Relaxed crystal structures

Co3Al2B2 (Cmmm), relaxed in r2SCAN+rVV10:
{"group": "Cmmm", "cell": {"a": 2.956, "b": 16.502, "c": 2.756}, "sites": [["Co", "2a", 0, 0, 0], ["Co", "4i", 0, 0.1817, 0], ["Al", "4j", 0, 0.4176, 0.5], ["B", "4j", 0, 0.279, 0.5]]}

Co3Al2B2 (Cmmm), no spin, relaxed in r2SCAN+rVV10:
{"group": "Cmmm", "cell": {"a": 2.897, "b": 16.696, "c": 2.757}, "sites": [["Co", "2a", 0, 0, 0], ["Co", "4i", 0, 0.1833, 0], ["Al", "4j", 0, 0.4161, 0.5], ["B", "4j", 0, 0.2793, 0.5]]}

Fe3Al2Ge (P63/mmc), relaxed in r2SCAN+rVV10:
{"group": "P6_3/mmc", "cell": {"a": 4.891, "c": 7.517}, "sites": [["Fe", "6h", 0.1727, 0.3454, 0.25], ["Al", "4f", "1/3", "2/3", 0.5648], ["Ge", "2a", 0, 0, 0]]}

Fe3Al2Ge (C2/m), relaxed in r2SCAN+rVV10:
{"group": "C2/m", "cell": {"a": 6.9, "b": 4.292, "c": 5.072, "beta": 96.33}, "sites": [["Fe", "2a", 0, 0, 0], ["Fe", "4i", 0.3411, 0, 0.3458], ["Al", "4i", 0.3288, 0, 0.8485], ["Ge", "2c", 0, 0, 0.5]]}

Fe3Al2Ge (P-3m1), no spin, relaxed in r2SCAN+rVV10:
{"group": "P-3m1", "cell": {"a": 4.001, "c": 4.901}, "sites": [["Fe", "1a", 0, 0, 0], ["Fe", "2d", "1/3", "2/3", 0.3437], ["Al", "2d", "1/3", "2/3", 0.8463], ["Ge", "1b", 0, 0, 0.5]]}

PaMnSi2 (Pnma), relaxed in r2SCAN+rVV10:
{"group": "Pnma", "cell": {"a": 6.942, "b": 3.914, "c": 9.854}, "sites": [["Pa", "4c", 0.1521, 0.25, 0.1299], ["Mn", "4c", 0.4903, 0.25, 0.8973], ["Si", "4c", 0.1542, 0.25, 0.8148], ["Si", "4c", 0.2204, 0.25, 0.4257]]}

PaMnSi2 (Cmcm), relaxed in r2SCAN+rVV10:
{"group": "Cmcm", "cell": {"a": 3.926, "b": 17.197, "c": 3.982}, "sites": [["Pa", "4c", 0, 0.1009, 0.25], ["Mn", "4c", 0, 0.7502, 0.25], ["Si", "4c", 0, 0.465, 0.25], ["Si", "4c", 0, 0.3288, 0.25]]}

YMnSi2 (Cmcm), relaxed in r2SCAN+rVV10:
{"group": "Cmcm", "cell": {"a": 3.922, "b": 17.361, "c": 3.92}, "sites": [["Y", "4c", 0, 0.1008, 0.25], ["Mn", "4c", 0, 0.7494, 0.25], ["Si", "4c", 0, 0.4644, 0.25], ["Si", "4c", 0, 0.3265, 0.25]]}

FeIr4 (I4/m), relaxed in r2SCAN+rVV10:
{"group": "I4/m", "cell": {"a": 5.996, "c": 3.819}, "sites": [["Fe", "2a", 0, 0, 0], ["Ir", "8h", 0.2001, 0.3973, 0]]}

Ir (Fm-3m), no spin, relaxed in r2SCAN+rVV10:
{"group": "Fm-3m", "cell": {"a": 3.833}, "sites": [["Ir", "4a", 0, 0, 0]]}

Sc4TiCo5 (P4/mmm), relaxed in r2SCAN+rVV10:
{"group": "P4/mmm", "cell": {"a": 3.087, "c": 15.571}, "sites": [["Sc", "2g", 0, 0, 0.1974], ["Sc", "2g", 0, 0, 0.399], ["Ti", "1a", 0, 0, 0], ["Co", "1d", 0.5, 0.5, 0.5], ["Co", "2h", 0.5, 0.5, 0.0887], ["Co", "2h", 0.5, 0.5, 0.2962]]}

Sc4TiCo5 (P4/mmm), no spin, relaxed in r2SCAN+rVV10:
{"group": "P4/mmm", "cell": {"a": 3.051, "c": 15.392}, "sites": [["Sc", "2g", 0, 0, 0.1966], ["Sc", "2g", 0, 0, 0.3987], ["Ti", "1a", 0, 0, 0], ["Co", "1d", 0.5, 0.5, 0.5], ["Co", "2h", 0.5, 0.5, 0.0882], ["Co", "2h", 0.5, 0.5, 0.2958]]}
